Relaxed structures: Li(110) on Ti2N(111) (anti-rutile structure)

The metal film is strained to fit the substrate, and the learned potential PET-MAD placed it. DFT then relaxed the substrate's upper half and the film's two nearest planes, with the rest of the film rigid.

The strained film alone (44 Li atoms), relaxed in r2SCAN+rVV10:
44
Lattice="5.7764 0 0 -1.0442 16.6705 0 0 0 27.747" pbc="T T F"
Li -0.005 0.199 14.929
Li 4.355 6.256 14.938
Li 3.605 9.311 14.89
Li 0.313 10.835 14.944
Li -0.413 13.849 14.917
Li 2.434 1.815 14.975
Li 5.056 3.182 14.987
Li 1.734 4.813 14.984
Li 1.043 7.811 14.967
Li 2.847 12.344 14.985
Li 2.141 15.416 15.004
Li 4.102 1.005 17.29
Li 0.869 2.521 17.35
Li 3.406 4.049 17.298
Li 0.151 5.546 17.326
Li 2.684 7.049 17.295
Li 5.189 8.569 17.284
Li 1.952 10.097 17.306
Li 4.509 11.568 17.291
Li 1.232 13.144 17.302
Li 3.806 14.6 17.319
Li 0.544 16.161 17.264
Li 0.012 0.293 19.726
Li 2.543 1.808 19.726
Li 5.074 3.324 19.726
Li 1.828 4.839 19.726
Li 4.359 6.355 19.726
Li 1.113 7.87 19.726
Li 3.644 9.386 19.726
Li 0.398 10.901 19.726
Li 2.929 12.417 19.726
Li -0.317 13.932 19.726
Li 2.214 15.448 19.726
Li 4.166 1.05 22.183
Li 0.92 2.566 22.183
Li 3.451 4.081 22.183
Li 0.205 5.597 22.183
Li 2.736 7.112 22.183
Li -0.51 8.628 22.183
Li 2.021 10.143 22.183
Li 4.552 11.659 22.183
Li 1.306 13.175 22.183
Li 3.837 14.69 22.183
Li 0.591 16.206 22.183

The substrate's slab alone (24 N and 48 Ti atoms), relaxed in r2SCAN+rVV10:
72
Lattice="5.7764 0 0 -1.0442 16.6705 0 0 0 27.747" pbc="T T F"
N 1.325 1.003 5.5
N 2.903 6.56 5.5
N 4.48 12.117 5.5
Ti 2.951 2.21 5.557
Ti 4.528 7.767 5.557
Ti 0.329 13.324 5.557
Ti 0.097 2.614 5.78
Ti 4.093 4.924 5.756
Ti 1.674 8.171 5.78
Ti -0.106 10.481 5.756
Ti 3.251 13.728 5.78
Ti 1.471 16.038 5.756
Ti 1.266 5.348 5.913
Ti 2.843 10.905 5.913
Ti 4.42 16.462 5.913
N 4.2 3.179 6.795
N 0.001 8.736 6.795
N 1.578 14.293 6.795
Ti 1.386 1.049 7.737
Ti 2.963 6.606 7.737
Ti 4.54 12.163 7.737
Ti 4.272 1.461 7.94
Ti 2.549 3.717 7.915
N 1.295 5.35 7.95
Ti 0.073 7.018 7.94
Ti 4.126 9.274 7.915
N 2.872 10.907 7.95
Ti 1.65 12.575 7.94
Ti -0.073 14.831 7.915
N 4.45 16.464 7.95
Ti 5.421 4.132 8.15
Ti 1.222 9.689 8.15
Ti 2.799 15.246 8.15
N 2.622 1.981 9.091
N 4.199 7.538 9.091
N 0 13.095 9.091
Ti 1.422 5.349 10.008
Ti 2.999 10.905 10.008
Ti 4.577 16.462 10.008
Ti 0.918 2.488 10.159
N -0.259 4.174 10.229
Ti 2.495 8.045 10.159
N 1.319 9.73 10.229
Ti 4.073 13.601 10.159
N 2.896 15.287 10.229
Ti 2.734 0.312 10.333
Ti 4.312 5.869 10.333
Ti 0.113 11.425 10.333
Ti 3.797 3.015 10.402
Ti -0.402 8.572 10.402
Ti 1.176 14.128 10.402
N 0.916 0.871 11.376
N 2.494 6.428 11.376
N 4.071 11.985 11.376
Ti 4.879 1.288 12.313
Ti -0.188 4.096 12.278
Ti 0.68 6.845 12.313
Ti 1.39 9.653 12.278
Ti 2.257 12.402 12.313
Ti 2.967 15.21 12.278
Ti 2.891 4.781 12.496
Ti 4.468 10.338 12.496
Ti 0.269 15.895 12.496
Ti 2.164 1.947 12.594
N 3.877 3.029 12.611
Ti 3.742 7.504 12.594
N -0.322 8.586 12.611
Ti -0.457 13.061 12.594
N 1.256 14.143 12.611
N 3.144 0.238 12.672
N 4.721 5.795 12.673
N 0.522 11.352 12.673

The strained film alone (44 Li atoms), relaxed in r2SCAN+rVV10:
44
Lattice="5.7764 0 0 -1.0442 16.6705 0 0 0 27.747" pbc="T T F"
Li 2.953 1.095 15.146
Li 5.484 2.611 15.146
Li 2.238 4.126 15.146
Li 4.769 5.642 15.146
Li 1.523 7.157 15.146
Li 4.054 8.673 15.146
Li 0.808 10.188 15.146
Li 3.339 11.704 15.146
Li 0.093 13.22 15.146
Li 2.624 14.735 15.146
Li -0.622 16.25 15.146
Li 4.582 0.333 17.496
Li 1.336 1.848 17.496
Li 3.867 3.364 17.496
Li 0.621 4.879 17.496
Li 3.152 6.395 17.496
Li -0.094 7.91 17.496
Li 2.437 9.426 17.496
Li 4.968 10.941 17.496
Li 1.722 12.457 17.496
Li 4.253 13.973 17.496
Li 1.007 15.488 17.496
Li 2.961 1.092 19.926
Li 5.492 2.607 19.926
Li 2.246 4.123 19.926
Li 4.777 5.638 19.926
Li 1.531 7.154 19.926
Li 4.062 8.669 19.926
Li 0.816 10.185 19.926
Li 3.347 11.7 19.926
Li 0.101 13.216 19.926
Li 2.632 14.731 19.926
Li -0.614 16.247 19.926
Li 4.584 0.334 22.383
Li 1.338 1.85 22.383
Li 3.869 3.365 22.383
Li 0.623 4.881 22.383
Li 3.154 6.396 22.383
Li -0.092 7.912 22.383
Li 2.439 9.427 22.383
Li 4.97 10.943 22.383
Li 1.724 12.458 22.383
Li 4.255 13.974 22.383
Li 1.009 15.489 22.383
